Relaxed structures from a DFT study of the etch step (*N)2(*NH)Si(CH3) + H2O(g) → (*N)2Si(CH3)(OH)···*NH2 (H2O adding across the Si-N back bond (to *NH)) on β-Si3N4(0001) with 6.0 NH2 and 6.0 NH per nm²

They can include metastable forms, forms that only their symmetry keeps from distorting, and reference structures, such as a clean host or a free molecule. Many lattices were held, and may come from another functional. Learned potentials proposed many of the starting structures, and made any amorphous part.

A slab (1 C, 46 H, 68 N and 45 Si atoms), relaxed in r2SCAN+rVV10 with the first 60 atoms held:
160
Lattice="13.1581 0 0 -6.5791 11.3953 0 0 0 22.5" pbc="T T F"
H 10.907 0.976 6
H 6.859 1.361 6
H 1.971 1.461 6
H 4.328 4.775 6
H 0.28 5.159 6
H 8.55 5.26 6
H -2.251 8.573 6
H 6.859 8.958 6
H 1.971 9.058 6
H 4.546 1.866 6.36
H -0.657 2.727 6.36
H 9.269 3.005 6.359
H -2.033 5.664 6.36
H 5.922 6.525 6.36
H 2.689 6.803 6.359
H 4.546 9.463 6.36
H -0.657 10.323 6.36
H -3.89 10.602 6.359
N 8.772 0 7.197
Si 10.487 0.212 7.197
Si 7.731 1.379 7.197
Si 1.52 2.207 7.197
N -0.203 2.392 7.197
N 4.609 2.426 7.197
N 8.752 2.779 7.197
N 2.193 3.798 7.197
Si 3.908 4.011 7.197
Si 1.152 5.177 7.197
Si 8.099 6.006 7.197
N -1.97 6.225 7.197
N 6.376 6.191 7.197
N 2.173 6.577 7.197
N -4.386 7.597 7.197
Si -2.672 7.809 7.197
Si 7.731 8.975 7.197
Si 1.52 9.804 7.197
N -0.203 9.989 7.197
N 4.609 10.023 7.197
N -4.406 10.375 7.197
N 4.386 0 8.649
N 10.985 1.02 8.649
N 1.97 1.372 8.649
N 6.783 1.406 8.649
Si 5.059 1.591 8.649
Si -1.152 2.42 8.649
Si 9.251 3.586 8.649
N -2.193 3.799 8.649
N 4.406 4.818 8.649
N 0.203 5.205 8.649
N 8.549 5.171 8.649
Si -1.52 5.389 8.649
Si 5.427 6.218 8.649
Si 2.672 7.384 8.649
N 4.386 7.597 8.649
N -2.173 8.617 8.649
N 1.97 8.969 8.649
N 6.782 9.003 8.649
Si 5.059 9.188 8.649
Si -1.152 10.017 8.649
Si -3.908 11.183 8.649
Si 10.495 0.2 10.101
Si 7.741 1.388 10.099
Si 1.507 2.207 10.105
N -0.219 2.389 10.096
N 4.616 2.414 10.095
N 8.759 2.791 10.094
N 2.192 3.798 10.126
Si 3.911 4.001 10.1
Si 1.159 5.188 10.101
Si 8.085 6.007 10.101
N -1.963 6.211 10.094
N 6.36 6.189 10.095
N 2.181 6.59 10.094
N -4.386 7.596 10.13
Si -2.666 7.796 10.101
Si 7.738 8.987 10.101
Si 1.506 9.804 10.101
N -0.219 9.989 10.094
N 4.618 10.01 10.094
N -4.398 10.388 10.092
N 2.195 11.394 10.129
Si 5.079 1.584 11.548
N 10.989 1.003 11.556
N 1.955 1.375 11.559
N 6.797 1.41 11.552
Si -1.163 2.409 11.559
Si 9.246 3.603 11.554
N -2.194 3.799 11.648
N 4.406 4.803 11.554
N 0.215 5.217 11.553
N 8.53 5.174 11.555
Si -1.504 5.386 11.556
Si 5.415 6.205 11.556
Si 2.667 7.397 11.556
N 4.385 7.596 11.649
N -2.167 8.598 11.554
N 1.951 8.971 11.555
N 6.794 9.014 11.553
Si 5.075 9.183 11.555
Si -1.164 10.003 11.555
Si -3.912 11.196 11.554
N 4.387 0 11.651
N -0.164 2.425 12.943
N 4.582 2.466 12.926
N 8.751 2.725 12.935
N 6.419 6.215 12.94
N -2.016 6.253 12.937
N 2.172 6.519 12.937
N -0.159 10.013 12.937
N 4.56 10.049 12.937
N -4.403 10.317 12.926
Si 10.474 0.226 13.018
Si 7.726 1.361 13.011
Si 1.532 2.19 13.037
Si 3.892 4.027 13.016
Si 1.147 5.152 13.014
Si 8.115 6.007 13.017
Si -2.684 7.825 13.017
Si 7.724 8.962 13.016
Si 1.535 9.802 13.017
N 2.195 3.79 13.164
N 8.77 7.596 13.179
N 2.189 11.391 13.181
H 9.511 2.672 13.615
H -0.495 3.121 13.613
H -2.438 5.62 13.619
H 2.929 6.476 13.62
H 6.085 6.903 13.617
H 4.142 9.414 13.618
H -3.683 10.307 13.646
H -0.512 10.674 13.628
H 4.4 1.845 13.704
N 10.905 1.133 14.423
N 6.732 1.316 14.435
N 4.335 4.913 14.429
N 0.146 5.08 14.42
N 8.681 5.174 14.422
N -2.24 8.723 14.428
N 6.718 8.888 14.421
N 2.095 8.968 14.423
H 11.882 1.363 14.549
H 8.381 4.217 14.548
H 6.052 9.64 14.544
H 6.202 2.154 14.638
H 5.31 5.143 14.564
H -0.524 5.825 14.557
H 1.785 8.015 14.554
H -1.254 8.899 14.569
C 1.886 1.316 14.656
H 1.233 0.45 14.781
H 2.912 0.971 14.815
H 10.485 0.805 15.283
H 7.245 1.023 15.258
H 3.888 4.616 15.286
H 0.635 4.852 15.276
H 8.609 5.704 15.281
H -2.679 8.396 15.278
H 7.224 8.706 15.278
H 2.04 9.5 15.282
H 1.66 2.046 15.444

A slab (1 C, 46 H, 68 N and 45 Si atoms), relaxed in r2SCAN+rVV10 with the first 60 atoms held:
160
Lattice="13.1581 0 0 -6.5791 11.3953 0 0 0 25" pbc="T T F"
H 10.907 0.976 6
H 6.859 1.361 6
H 1.971 1.461 6
H 4.328 4.775 6
H 0.28 5.159 6
H 8.55 5.26 6
H -2.251 8.573 6
H 6.859 8.958 6
H 1.971 9.058 6
H 4.546 1.866 6.36
H -0.657 2.727 6.36
H 9.269 3.005 6.359
H -2.033 5.664 6.36
H 5.922 6.525 6.36
H 2.689 6.803 6.359
H 4.546 9.463 6.36
H -0.657 10.323 6.36
H -3.89 10.602 6.359
N 8.772 0 7.197
Si 10.487 0.212 7.197
Si 7.731 1.379 7.197
Si 1.52 2.207 7.197
N -0.203 2.392 7.197
N 4.609 2.426 7.197
N 8.752 2.779 7.197
N 2.193 3.798 7.197
Si 3.908 4.011 7.197
Si 1.152 5.177 7.197
Si 8.099 6.006 7.197
N -1.97 6.225 7.197
N 6.376 6.191 7.197
N 2.173 6.577 7.197
N -4.386 7.597 7.197
Si -2.672 7.809 7.197
Si 7.731 8.975 7.197
Si 1.52 9.804 7.197
N -0.203 9.989 7.197
N 4.609 10.023 7.197
N -4.406 10.375 7.197
N 4.386 0 8.649
N 10.985 1.02 8.649
N 1.97 1.372 8.649
N 6.783 1.406 8.649
Si 5.059 1.591 8.649
Si -1.152 2.42 8.649
Si 9.251 3.586 8.649
N -2.193 3.799 8.649
N 4.406 4.818 8.649
N 0.203 5.205 8.649
N 8.549 5.171 8.649
Si -1.52 5.389 8.649
Si 5.427 6.218 8.649
Si 2.672 7.384 8.649
N 4.386 7.597 8.649
N -2.173 8.617 8.649
N 1.97 8.969 8.649
N 6.782 9.003 8.649
Si 5.059 9.188 8.649
Si -1.152 10.017 8.649
Si -3.908 11.183 8.649
Si 10.495 0.2 10.102
Si 7.741 1.387 10.099
Si 1.506 2.207 10.105
N -0.219 2.389 10.096
N 4.617 2.415 10.095
N 8.758 2.792 10.094
N 2.192 3.798 10.128
Si 3.911 4.001 10.1
Si 1.158 5.188 10.101
Si 8.085 6.006 10.102
N -1.963 6.211 10.094
N 6.36 6.188 10.095
N 2.18 6.59 10.093
N -4.386 7.597 10.131
Si -2.665 7.796 10.101
Si 7.738 8.987 10.101
Si 1.506 9.804 10.102
N -0.218 9.989 10.094
N 4.619 10.01 10.094
N -4.398 10.388 10.093
N 2.195 11.393 10.131
Si 5.079 1.584 11.548
N 4.388 0 11.65
N 10.989 1.003 11.557
N 1.955 1.375 11.559
N 6.797 1.41 11.552
Si -1.163 2.409 11.558
Si 9.246 3.603 11.554
N -2.195 3.799 11.646
N 4.407 4.802 11.554
N 0.214 5.217 11.554
N 8.53 5.174 11.556
Si -1.505 5.386 11.556
Si 5.416 6.205 11.556
Si 2.667 7.397 11.555
N 4.386 7.596 11.647
N -2.167 8.598 11.554
N 1.951 8.971 11.555
N 6.794 9.014 11.554
Si 5.075 9.183 11.555
Si -1.164 10.003 11.554
Si -3.912 11.197 11.554
N -0.165 2.426 12.943
N 4.581 2.465 12.926
N 8.752 2.725 12.935
N 6.419 6.216 12.94
N -2.017 6.252 12.937
N 2.173 6.519 12.936
N -0.158 10.014 12.937
N 4.559 10.048 12.937
N -4.401 10.317 12.926
Si 10.475 0.226 13.019
Si 7.726 1.361 13.012
Si 1.531 2.19 13.037
Si 3.892 4.027 13.017
Si 1.147 5.153 13.014
Si 8.115 6.008 13.018
Si -2.684 7.825 13.018
Si 7.724 8.962 13.016
Si 1.536 9.802 13.017
N 2.195 3.791 13.165
N 8.77 7.597 13.182
N 2.189 11.391 13.183
H 9.512 2.672 13.615
H -0.496 3.122 13.613
H -2.438 5.619 13.619
H 2.93 6.476 13.62
H 6.085 6.904 13.617
H 4.142 9.413 13.618
H -3.681 10.307 13.646
H -0.512 10.674 13.628
H 4.393 1.844 13.702
N 10.906 1.133 14.424
N 6.731 1.316 14.436
N 4.335 4.913 14.43
N 0.146 5.082 14.421
N 8.68 5.174 14.423
N -2.238 8.722 14.428
N 6.719 8.89 14.422
N 2.095 8.968 14.424
H 11.883 1.362 14.549
H 8.381 4.216 14.548
H 6.053 9.642 14.544
H 6.198 2.152 14.635
H 5.31 5.142 14.564
H -0.524 5.827 14.556
H 1.784 8.014 14.554
H -1.252 8.898 14.568
C 1.883 1.316 14.656
H 1.238 0.444 14.776
H 2.911 0.982 14.822
H 10.487 0.804 15.284
H 7.245 1.027 15.26
H 3.889 4.615 15.287
H 0.635 4.855 15.277
H 8.606 5.703 15.282
H -2.676 8.393 15.279
H 7.225 8.707 15.279
H 2.04 9.499 15.282
H 1.644 2.044 15.442

A slab (1 C, 48 H, 68 N, 1 O and 45 Si atoms), relaxed in r2SCAN+rVV10 with the first 60 atoms held:
163
Lattice="13.1581 0 0 -6.5791 11.3953 0 0 0 25" pbc="T T F"
H 10.907 0.976 6
H 6.859 1.361 6
H 1.971 1.461 6
H 4.328 4.775 6
H 0.28 5.159 6
H 8.55 5.26 6
H -2.251 8.573 6
H 6.859 8.958 6
H 1.971 9.058 6
H 4.546 1.866 6.36
H -0.657 2.727 6.36
H 9.269 3.005 6.359
H -2.033 5.664 6.36
H 5.922 6.525 6.36
H 2.689 6.803 6.359
H 4.546 9.463 6.36
H -0.657 10.323 6.36
H -3.89 10.602 6.359
N 8.772 0 7.197
Si 10.487 0.212 7.197
Si 7.731 1.379 7.197
Si 1.52 2.207 7.197
N -0.203 2.392 7.197
N 4.609 2.426 7.197
N 8.752 2.779 7.197
N 2.193 3.798 7.197
Si 3.908 4.011 7.197
Si 1.152 5.177 7.197
Si 8.099 6.006 7.197
N -1.97 6.225 7.197
N 6.376 6.191 7.197
N 2.173 6.577 7.197
N -4.386 7.597 7.197
Si -2.672 7.809 7.197
Si 7.731 8.975 7.197
Si 1.52 9.804 7.197
N -0.203 9.989 7.197
N 4.609 10.023 7.197
N -4.406 10.375 7.197
N 4.386 0 8.649
N 10.985 1.02 8.649
N 1.97 1.372 8.649
N 6.783 1.406 8.649
Si 5.059 1.591 8.649
Si -1.152 2.42 8.649
Si 9.251 3.586 8.649
N -2.193 3.799 8.649
N 4.406 4.818 8.649
N 0.203 5.205 8.649
N 8.549 5.171 8.649
Si -1.52 5.389 8.649
Si 5.427 6.218 8.649
Si 2.672 7.384 8.649
N 4.386 7.597 8.649
N -2.173 8.617 8.649
N 1.97 8.969 8.649
N 6.782 9.003 8.649
Si 5.059 9.188 8.649
Si -1.152 10.017 8.649
Si -3.908 11.183 8.649
Si 10.494 0.199 10.099
Si 7.74 1.381 10.098
Si 1.506 2.208 10.105
N -0.221 2.391 10.097
N 4.618 2.414 10.096
N 8.758 2.789 10.094
N 2.192 3.798 10.127
Si 3.911 4 10.1
Si 1.161 5.19 10.1
Si 8.085 6.011 10.097
N -1.963 6.211 10.094
N 6.36 6.187 10.094
N 2.181 6.593 10.096
N -4.385 7.598 10.126
Si -2.666 7.797 10.1
Si 7.739 8.987 10.101
Si 1.507 9.801 10.107
N -0.218 9.989 10.093
N 4.621 10.01 10.097
N -4.399 10.389 10.093
N 2.197 11.392 10.126
Si 5.081 1.581 11.55
Si 9.243 3.607 11.544
N 8.54 5.183 11.549
N 4.385 -0.001 11.65
N 10.985 1.005 11.555
N 1.95 1.374 11.56
N 6.798 1.399 11.55
Si -1.165 2.41 11.559
N 4.405 4.802 11.554
N 0.215 5.215 11.552
Si -1.503 5.388 11.554
Si 5.415 6.203 11.555
Si 2.666 7.406 11.56
N -2.17 8.599 11.551
N 1.954 8.977 11.563
N 6.799 9.005 11.555
Si 5.082 9.181 11.555
Si -1.163 10.003 11.552
Si -3.914 11.195 11.556
N 10.961 3.801 11.653
N 4.388 7.596 11.654
N 4.59 2.467 12.927
N 8.713 2.739 12.92
N 6.422 6.202 12.938
N -2.009 6.257 12.936
N 2.176 6.518 12.937
N -0.157 10.003 12.926
N 4.59 10.062 12.935
N -4.411 10.319 12.929
Si 10.466 0.216 13.011
Si 7.718 1.351 13.017
Si 1.532 2.189 13.038
N -0.169 2.435 12.95
Si 3.893 4.025 13.017
Si 1.151 5.154 13.01
Si 8.118 6.012 13.008
Si -2.678 7.83 13.018
Si 7.721 8.96 13.026
Si 1.534 9.795 13.048
N 2.195 3.789 13.162
N -4.38 7.595 13.176
N 2.191 11.394 13.17
H -0.468 3.176 13.589
H -2.393 5.621 13.634
H 2.936 6.466 13.616
H 6.094 6.9 13.61
H 4.433 1.852 13.716
H 9.311 2.947 13.709
H 4.302 9.434 13.682
H -3.699 10.324 13.657
H -0.543 10.593 13.659
H 11.921 1.381 14.408
N 4.326 4.915 14.43
N 0.145 5.076 14.419
N 8.656 5.173 14.437
N -2.232 8.718 14.432
N 6.748 8.832 14.439
N 11.002 0.951 14.501
N 6.755 1.312 14.451
N 1.95 9.01 14.501
H 5.295 5.165 14.571
H -0.487 5.851 14.569
H 1.843 8.011 14.582
H -1.246 8.851 14.616
C 1.88 1.316 14.656
H 6.228 2.132 14.716
H 8.15 4.328 14.67
H 6.071 9.52 14.736
H 1.24 0.44 14.776
H 2.91 0.99 14.826
H 10.37 1.619 14.924
H 7.19 0.869 15.249
H 8.698 5.78 15.247
H 7.232 8.451 15.241
H 2.613 9.396 15.162
H 3.867 4.639 15.286
H 0.65 4.85 15.267
H -2.725 8.443 15.272
H 1.632 2.041 15.443
H 4.439 10.992 15.624
O 4.385 10.12 16.108
H 4.6 10.313 17.024

A slab (1 C, 48 H, 68 N, 1 O and 45 Si atoms), relaxed in r2SCAN+rVV10 with the first 60 atoms held:
163
Lattice="13.1581 0 0 -6.5791 11.3953 0 0 0 25" pbc="T T F"
H 10.907 0.976 6
H 6.859 1.361 6
H 1.971 1.461 6
H 4.328 4.775 6
H 0.28 5.159 6
H 8.55 5.26 6
H -2.251 8.573 6
H 6.859 8.958 6
H 1.971 9.058 6
H 4.546 1.866 6.36
H -0.657 2.727 6.36
H 9.269 3.005 6.359
H -2.033 5.664 6.36
H 5.922 6.525 6.36
H 2.689 6.803 6.359
H 4.546 9.463 6.36
H -0.657 10.323 6.36
H -3.89 10.602 6.359
N 8.772 0 7.197
Si 10.487 0.212 7.197
Si 7.731 1.379 7.197
Si 1.52 2.207 7.197
N -0.203 2.392 7.197
N 4.609 2.426 7.197
N 8.752 2.779 7.197
N 2.193 3.798 7.197
Si 3.908 4.011 7.197
Si 1.152 5.177 7.197
Si 8.099 6.006 7.197
N -1.97 6.225 7.197
N 6.376 6.191 7.197
N 2.173 6.577 7.197
N -4.386 7.597 7.197
Si -2.672 7.809 7.197
Si 7.731 8.975 7.197
Si 1.52 9.804 7.197
N -0.203 9.989 7.197
N 4.609 10.023 7.197
N -4.406 10.375 7.197
N 4.386 0 8.649
N 10.985 1.02 8.649
N 1.97 1.372 8.649
N 6.783 1.406 8.649
Si 5.059 1.591 8.649
Si -1.152 2.42 8.649
Si 9.251 3.586 8.649
N -2.193 3.799 8.649
N 4.406 4.818 8.649
N 0.203 5.205 8.649
N 8.549 5.171 8.649
Si -1.52 5.389 8.649
Si 5.427 6.218 8.649
Si 2.672 7.384 8.649
N 4.386 7.597 8.649
N -2.173 8.617 8.649
N 1.97 8.969 8.649
N 6.782 9.003 8.649
Si 5.059 9.188 8.649
Si -1.152 10.017 8.649
Si -3.908 11.183 8.649
Si 10.492 0.201 10.106
Si 7.741 1.386 10.1
Si 1.506 2.207 10.106
N -0.22 2.387 10.098
N 4.619 2.414 10.096
N 8.758 2.793 10.096
N 2.192 3.798 10.127
Si 3.911 3.999 10.1
Si 1.159 5.188 10.099
Si 8.085 6.009 10.099
N -1.962 6.212 10.094
N 6.36 6.186 10.094
N 2.177 6.59 10.093
N -4.384 7.597 10.13
Si -2.664 7.799 10.102
Si 7.74 8.988 10.101
Si 1.506 9.805 10.101
N -0.219 9.99 10.094
N 4.619 10.01 10.091
N -4.396 10.39 10.094
N 2.193 11.394 10.122
Si 5.076 9.178 11.547
N 10.978 0.998 11.563
N 1.963 1.381 11.559
N 6.803 1.42 11.557
Si 5.084 1.588 11.552
Si -1.169 2.396 11.559
Si 9.249 3.604 11.552
N -2.194 3.798 11.647
N 4.405 4.8 11.555
N 0.214 5.213 11.553
N 8.535 5.18 11.558
Si -1.504 5.382 11.55
Si 5.408 6.206 11.55
Si 2.662 7.402 11.554
N 4.382 7.593 11.637
N -2.167 8.602 11.555
N 1.95 8.974 11.554
N 6.796 9.009 11.552
Si -1.158 10.005 11.557
Si -3.908 11.201 11.554
N 4.393 0.003 11.653
N -0.156 2.415 12.928
N 4.584 2.47 12.93
N 8.747 2.743 12.944
N 6.412 6.227 12.934
N -2.01 6.263 12.927
N 2.167 6.521 12.933
N -0.151 10.011 12.939
N 4.571 10.034 12.925
N -4.402 10.32 12.925
Si 10.49 0.206 13.048
Si 7.735 1.364 13.018
Si 1.532 2.19 13.041
Si 3.892 4.03 13.021
Si 1.148 5.15 13.007
Si 8.105 6.023 13.004
Si -2.684 7.834 13.019
Si 7.72 8.969 13.018
Si 1.547 9.811 13.02
N 8.776 0.008 13.16
N 2.193 3.792 13.173
N -4.387 7.6 13.184
H -2.356 5.634 13.644
H 2.917 6.491 13.624
H 6.082 6.923 13.605
H 4.179 9.403 13.625
H -0.502 10.673 13.631
H 4.397 1.848 13.707
H 9.443 2.83 13.68
H -0.591 2.907 13.702
H -3.689 10.318 13.651
N 6.747 1.31 14.441
N 4.331 4.921 14.432
N -2.236 8.72 14.431
N 6.723 8.89 14.428
N 2.117 8.996 14.424
N 11.043 0.833 14.541
N 0.162 5.164 14.455
N 8.575 5.175 14.464
H 12.053 0.907 14.581
H 8.102 4.281 14.561
H 5.301 5.171 14.56
H -0.346 6.037 14.567
H 1.809 8.057 14.625
H -1.256 8.923 14.571
H 6.045 9.628 14.566
C 1.884 1.32 14.661
H 6.198 2.131 14.66
H 1.259 0.433 14.781
H 2.917 1.007 14.835
H 10.679 1.694 14.939
H -1.43 4.213 15.042
H 10.174 4.368 15.066
H 7.243 0.984 15.262
O 10.904 3.773 15.34
H 3.897 4.616 15.293
H 0.739 5.009 15.277
H 8.368 5.748 15.277
H -2.682 8.417 15.287
H 7.234 8.706 15.282
H 2.237 9.56 15.254
H 1.626 2.04 15.449

A slab (1 C, 48 H, 68 N, 1 O and 45 Si atoms), relaxed in r2SCAN+rVV10 with the first 60 atoms held:
163
Lattice="13.1581 0 0 -6.5791 11.3953 0 0 0 25" pbc="T T F"
H 10.907 0.976 6
H 6.859 1.361 6
H 1.971 1.461 6
H 4.328 4.775 6
H 0.28 5.159 6
H 8.55 5.26 6
H -2.251 8.573 6
H 6.859 8.958 6
H 1.971 9.058 6
H 4.546 1.866 6.36
H -0.657 2.727 6.36
H 9.269 3.005 6.359
H -2.033 5.664 6.36
H 5.922 6.525 6.36
H 2.689 6.803 6.359
H 4.546 9.463 6.36
H -0.657 10.323 6.36
H -3.89 10.602 6.359
N 8.772 0 7.197
Si 10.487 0.212 7.197
Si 7.731 1.379 7.197
Si 1.52 2.207 7.197
N -0.203 2.392 7.197
N 4.609 2.426 7.197
N 8.752 2.779 7.197
N 2.193 3.798 7.197
Si 3.908 4.011 7.197
Si 1.152 5.177 7.197
Si 8.099 6.006 7.197
N -1.97 6.225 7.197
N 6.376 6.191 7.197
N 2.173 6.577 7.197
N -4.386 7.597 7.197
Si -2.672 7.809 7.197
Si 7.731 8.975 7.197
Si 1.52 9.804 7.197
N -0.203 9.989 7.197
N 4.609 10.023 7.197
N -4.406 10.375 7.197
N 4.386 0 8.649
N 10.985 1.02 8.649
N 1.97 1.372 8.649
N 6.783 1.406 8.649
Si 5.059 1.591 8.649
Si -1.152 2.42 8.649
Si 9.251 3.586 8.649
N -2.193 3.799 8.649
N 4.406 4.818 8.649
N 0.203 5.205 8.649
N 8.549 5.171 8.649
Si -1.52 5.389 8.649
Si 5.427 6.218 8.649
Si 2.672 7.384 8.649
N 4.386 7.597 8.649
N -2.173 8.617 8.649
N 1.97 8.969 8.649
N 6.782 9.003 8.649
Si 5.059 9.188 8.649
Si -1.152 10.017 8.649
Si -3.908 11.183 8.649
Si 10.494 0.199 10.099
Si 7.74 1.381 10.098
Si 1.506 2.207 10.105
N -0.221 2.39 10.097
N 4.617 2.413 10.097
N 8.758 2.788 10.094
N 2.192 3.798 10.126
Si 3.911 4 10.1
Si 1.161 5.19 10.1
Si 8.085 6.011 10.097
N -1.962 6.211 10.093
N 6.359 6.188 10.094
N 2.181 6.593 10.096
N -4.385 7.598 10.125
Si -2.665 7.798 10.1
Si 7.739 8.987 10.101
Si 1.507 9.801 10.107
N -0.218 9.989 10.092
N 4.622 10.01 10.097
N -4.399 10.389 10.093
N 2.197 11.392 10.125
Si 5.081 1.581 11.55
Si 9.243 3.607 11.544
N 8.54 5.183 11.549
N 4.385 -0.001 11.65
N 10.985 1.005 11.555
N 1.952 1.374 11.559
N 6.798 1.398 11.551
Si -1.165 2.409 11.559
N 4.405 4.802 11.554
N 0.215 5.214 11.552
Si -1.503 5.388 11.554
Si 5.414 6.203 11.555
Si 2.665 7.406 11.56
N -2.17 8.6 11.551
N 1.953 8.977 11.563
N 6.799 9.004 11.555
Si 5.082 9.181 11.555
Si -1.163 10.003 11.552
Si -3.914 11.195 11.556
N 10.961 3.8 11.653
N 4.387 7.596 11.653
N -0.168 2.434 12.95
N 4.591 2.468 12.928
N 8.711 2.74 12.92
N 6.421 6.204 12.938
N -2.009 6.257 12.936
N 2.175 6.518 12.937
N -0.158 10.002 12.926
N 4.589 10.061 12.935
N -4.412 10.319 12.929
Si 10.466 0.217 13.011
Si 7.718 1.351 13.018
Si 1.533 2.189 13.038
Si 3.894 4.025 13.018
Si 1.151 5.154 13.01
Si 8.117 6.012 13.008
Si -2.678 7.83 13.018
Si 7.72 8.961 13.026
Si 1.533 9.796 13.049
N 2.195 3.789 13.162
N -4.381 7.595 13.176
N 2.191 11.394 13.168
H -0.469 3.172 13.591
H -2.394 5.621 13.633
H 2.932 6.47 13.619
H 6.094 6.901 13.61
H 4.44 1.855 13.719
H 9.301 2.955 13.713
H 4.305 9.434 13.682
H -3.7 10.324 13.657
H -0.544 10.591 13.66
H 11.925 1.37 14.411
N 4.329 4.914 14.431
N 0.145 5.076 14.419
N 8.651 5.172 14.438
N -2.231 8.718 14.433
N 6.747 8.835 14.44
N 11.002 0.949 14.501
N 6.76 1.312 14.455
N 1.94 9.012 14.505
H 5.297 5.164 14.57
H -0.487 5.851 14.567
H 1.825 8.014 14.582
H -1.245 8.852 14.615
C 1.887 1.314 14.655
H 6.236 2.131 14.727
H 8.141 4.329 14.67
H 6.076 9.533 14.73
H 1.229 0.454 14.791
H 2.912 0.963 14.805
H 10.376 1.628 14.917
H 2.628 9.384 15.149
H 7.194 0.859 15.249
H 8.686 5.781 15.247
H 7.231 8.465 15.246
H 3.873 4.633 15.288
H 0.653 4.856 15.266
H -2.723 8.439 15.272
H 1.674 2.048 15.444
H 4.412 10.987 15.624
O 4.354 10.112 16.102
H 4.4 10.321 17.038

A slab (1 C, 48 H, 68 N, 1 O and 45 Si atoms), relaxed in r2SCAN+rVV10 with the first 60 atoms held:
163
Lattice="13.1581 0 0 -6.5791 11.3953 0 0 0 25" pbc="T T F"
H 10.907 0.976 6
H 6.859 1.361 6
H 1.971 1.461 6
H 4.328 4.775 6
H 0.28 5.159 6
H 8.55 5.26 6
H -2.251 8.573 6
H 6.859 8.958 6
H 1.971 9.058 6
H 4.546 1.866 6.36
H -0.657 2.727 6.36
H 9.269 3.005 6.359
H -2.033 5.664 6.36
H 5.922 6.525 6.36
H 2.689 6.803 6.359
H 4.546 9.463 6.36
H -0.657 10.323 6.36
H -3.89 10.602 6.359
N 8.772 0 7.197
Si 10.487 0.212 7.197
Si 7.731 1.379 7.197
Si 1.52 2.207 7.197
N -0.203 2.392 7.197
N 4.609 2.426 7.197
N 8.752 2.779 7.197
N 2.193 3.798 7.197
Si 3.908 4.011 7.197
Si 1.152 5.177 7.197
Si 8.099 6.006 7.197
N -1.97 6.225 7.197
N 6.376 6.191 7.197
N 2.173 6.577 7.197
N -4.386 7.597 7.197
Si -2.672 7.809 7.197
Si 7.731 8.975 7.197
Si 1.52 9.804 7.197
N -0.203 9.989 7.197
N 4.609 10.023 7.197
N -4.406 10.375 7.197
N 4.386 0 8.649
N 10.985 1.02 8.649
N 1.97 1.372 8.649
N 6.783 1.406 8.649
Si 5.059 1.591 8.649
Si -1.152 2.42 8.649
Si 9.251 3.586 8.649
N -2.193 3.799 8.649
N 4.406 4.818 8.649
N 0.203 5.205 8.649
N 8.549 5.171 8.649
Si -1.52 5.389 8.649
Si 5.427 6.218 8.649
Si 2.672 7.384 8.649
N 4.386 7.597 8.649
N -2.173 8.617 8.649
N 1.97 8.969 8.649
N 6.782 9.003 8.649
Si 5.059 9.188 8.649
Si -1.152 10.017 8.649
Si -3.908 11.183 8.649
Si 10.489 0.202 10.1
Si 7.736 1.38 10.097
Si 1.509 2.208 10.103
N -0.217 2.388 10.095
N 4.616 2.414 10.095
N 8.758 2.786 10.097
N 2.194 3.8 10.129
Si 3.914 4.001 10.101
Si 1.16 5.189 10.099
Si 8.091 6.008 10.108
N -1.961 6.215 10.094
N 6.362 6.188 10.098
N 2.18 6.592 10.095
N -4.385 7.599 10.125
Si -2.666 7.8 10.102
Si 7.738 8.987 10.1
Si 1.504 9.803 10.1
N -0.22 9.981 10.095
N 4.62 10.015 10.093
N -4.399 10.389 10.092
N 2.194 11.39 10.123
N 6.785 1.359 11.538
Si 5.078 1.572 11.542
Si -1.17 2.413 11.55
Si -1.508 5.384 11.55
N 10.967 1.02 11.553
N 1.962 1.377 11.556
Si 9.241 3.599 11.558
N -2.193 3.802 11.628
N 4.408 4.806 11.556
N 0.215 5.214 11.555
N 8.546 5.188 11.569
Si 5.416 6.212 11.559
Si 2.671 7.405 11.552
N 4.388 7.605 11.647
N -2.164 8.593 11.559
N 1.951 8.974 11.556
N 6.793 9.021 11.552
Si 5.075 9.196 11.556
Si -1.162 9.999 11.558
Si -3.914 11.195 11.554
N -2.196 11.387 11.65
N -0.158 2.406 12.925
N 4.583 2.461 12.918
N 8.704 2.745 12.923
N -2.011 6.249 12.939
N 2.184 6.521 12.932
N -0.159 10.009 12.945
N 4.56 10.072 12.931
N -4.408 10.327 12.932
Si 10.465 0.251 13.02
Si 7.717 1.374 13.005
Si 1.536 2.186 13.033
Si 3.896 4.022 13.014
Si 1.162 5.154 12.999
Si 8.101 6.016 13.03
N 6.407 6.237 12.954
Si -2.686 7.821 13.021
Si 7.726 8.967 13.011
Si 1.539 9.813 13.016
N -4.387 7.604 13.149
N 8.763 0.012 13.175
N 2.195 3.788 13.163
H 2.946 6.466 13.61
H 6.088 6.966 13.597
H 4.147 9.44 13.619
H -0.509 10.678 13.631
H 4.429 1.847 13.708
H -0.556 2.967 13.669
H 8.604 3.38 13.724
H -2.221 5.615 13.706
H -3.687 10.314 13.651
N 6.734 1.35 14.437
N 4.33 4.908 14.43
N -2.243 8.697 14.442
N 6.722 8.877 14.417
N 2.114 8.984 14.419
N 10.964 1.092 14.464
N 8.415 5.101 14.461
N 0.201 5.175 14.466
H 5.301 5.172 14.531
H 1.828 8.023 14.542
H 6.225 2.204 14.629
H -0.292 6.054 14.593
H -1.263 8.905 14.577
H 6.053 9.622 14.556
H 11.96 1.044 14.652
C 1.879 1.325 14.66
H 1.256 0.436 14.777
H 2.912 1.016 14.841
H 9.342 4.924 14.846
H 10.825 3.032 14.885
H -1.324 4.227 15.018
H 7.754 5.271 15.208
H 10.454 0.769 15.279
H 7.268 1.085 15.257
O -2.225 3.929 15.27
H 3.93 4.572 15.295
H 0.803 5.019 15.269
H -2.671 8.35 15.291
H 7.225 8.669 15.27
H 2.047 9.508 15.282
H 1.615 2.049 15.442
